Relaxed crystal structures

BiReO5 (P21), relaxed in r2SCAN+rVV10:
{"group": "P2_1", "cell": {"a": 7.953, "b": 4.304, "c": 6.988, "beta": 111.81}, "sites": [["Bi", "2a", 0.18, 0, 0.1237], ["Re", "2a", 0.6759, 0.6887, 0.307], ["O", "2a", 0.896, -0.0171, 0.9847], ["O", "2a", 0.5351, 0.4518, 0.3773], ["O", "2a", 0.8016, 0.4753, 0.1906], ["O", "2a", 0.5457, 0.9645, 0.1405], ["O", "2a", 0.8237, 0.8564, 0.5307]]}

PbReO4F (P21), relaxed in r2SCAN+rVV10:
{"group": "P2_1", "cell": {"a": 5.803, "b": 4.224, "c": 8.308, "beta": 92.58}, "sites": [["Pb", "2a", 0.2228, 0.63, 0.1387], ["F", "2a", 0.1578, 0.1774, 0.9684], ["Re", "2a", 0.2464, 0.5758, 0.6486], ["O", "2a", 0.5306, 0.1706, 0.2118], ["O", "2a", 0.0238, 0.1822, 0.284], ["O", "2a", 0.2934, 0.688, 0.4528], ["O", "2a", 0.2364, 0.1711, 0.6445]]}

Pb2ReO4F3 (Cc), relaxed in r2SCAN+rVV10:
{"group": "Cc", "cell": {"a": 4.156, "b": 23.914, "c": 5.999, "beta": 91.14}, "sites": [["Pb", "4a", 0.63, 0.1208, 0.23], ["Pb", "4a", 0.09, 0.0399, 0.7578], ["Re", "4a", 0.0376, 0.1984, 0.7416], ["F", "4a", 0.6428, 0.0905, 0.8576], ["F", "4a", 0.1523, 0.061, 0.1609], ["F", "4a", 0.7119, 0.0239, 0.4449], ["O", "4a", 0.13, 0.1539, 0.5182], ["O", "4a", 0.137, 0.1684, -0.0015], ["O", "4a", 0.6261, 0.2002, 0.7338], ["O", "4a", 0.6474, 0.2322, 0.2202]]}

Bi2ReO6F (Cc), relaxed in r2SCAN+rVV10:
{"group": "Cc", "cell": {"a": 3.975, "b": 23.579, "c": 5.981, "beta": 89.7}, "sites": [["Bi", "4a", 0.63, 0.1075, 0.21], ["Bi", "4a", 0.1373, 0.0457, 0.7835], ["Re", "4a", 0.0186, 0.1966, 0.7361], ["O", "4a", 0.6294, 0.0854, 0.8641], ["O", "4a", 0.1252, 0.0561, 0.1506], ["F", "4a", 0.6185, 0.0298, 0.4439], ["O", "4a", 0.1113, 0.1473, 0.5199], ["O", "4a", 0.1049, 0.1681, -0.0006], ["O", "4a", 0.5878, 0.198, 0.7273], ["O", "4a", 0.6145, 0.2326, 0.2076]]}

Pb2ReO4F3 (Pmn21), relaxed in r2SCAN+rVV10:
{"group": "Pmn2_1", "cell": {"a": 5.879, "b": 11.874, "c": 4.483}, "sites": [["Pb", "2a", 0, 0.0539, 0], ["Pb", "2a", 0, 0.7521, 0.0478], ["Re", "2a", 0, 0.3787, 0.1074], ["O", "2a", 0, 0.3743, 0.4907], ["O", "2a", 0, 0.5172, 0.9947], ["O", "4b", 0.244, 0.3061, 0.9991], ["F", "2a", 0, 0.9076, 0.3686], ["F", "4b", 0.2379, 0.1061, 0.4084]]}

Pb2ReO4F3 (P1), relaxed in r2SCAN+rVV10:
{"group": "P1", "cell": {"a": 4.274, "b": 5.895, "c": 12.023, "alpha": 90.01, "beta": 84.59, "gamma": 90.17}, "sites": [["Pb", "1a", 0.558, 0.22, 0.242], ["Pb", "1a", 0.1043, 0.7425, 0.077], ["Pb", "1a", 0.948, 0.7219, 0.757], ["Pb", "1a", 0.4581, 0.2439, 0.9189], ["Re", "1a", 0.9436, 0.7251, 0.3909], ["Re", "1a", 0.3818, 0.2247, 0.6069], ["F", "1a", 0.6183, 0.8603, 0.1628], ["F", "1a", 0.1645, 0.1466, 0.1115], ["F", "1a", 0.663, 0.4363, 0.0658], ["F", "1a", 0.9442, 0.3618, 0.8351], ["F", "1a", 0.401, 0.6496, 0.8831], ["F", "1a", 0.8947, 0.9371, 0.9317], ["O", "1a", 0.0674, 0.4968, 0.304], ["O", "1a", 0.0604, 0.9828, 0.3292], ["O", "1a", 0.5428, 0.7187, 0.3921], ["O", "1a", 0.5326, 0.2025, 0.4692], ["O", "1a", 0.4609, 0.9965, 0.6938], ["O", "1a", 0.467, 0.4825, 0.668], ["O", "1a", 0.9816, 0.2178, 0.606], ["O", "1a", 1.0216, 0.7031, 0.5285]]}

Pb3Re2O8F4 (C2), relaxed in r2SCAN+rVV10:
{"group": "C2", "cell": {"a": 23.982, "b": 4.106, "c": 5.895, "beta": 110.83}, "sites": [["Pb", "2a", 0, 0.1, 0], ["Pb", "4c", 0.1151, 0.5767, 0.5418], ["Re", "4c", 0.1935, 0.0153, 0.1756], ["F", "4c", 0.0648, 0.6079, 0.1075], ["F", "4c", 0.0512, 0.1096, 0.4357], ["O", "4c", 0.1459, 0.1089, 0.8832], ["O", "4c", 0.1647, 0.1135, 0.4017], ["O", "4c", 0.2326, 0.6176, 0.7607], ["O", "4c", 0.1931, 0.5975, 0.1835]]}
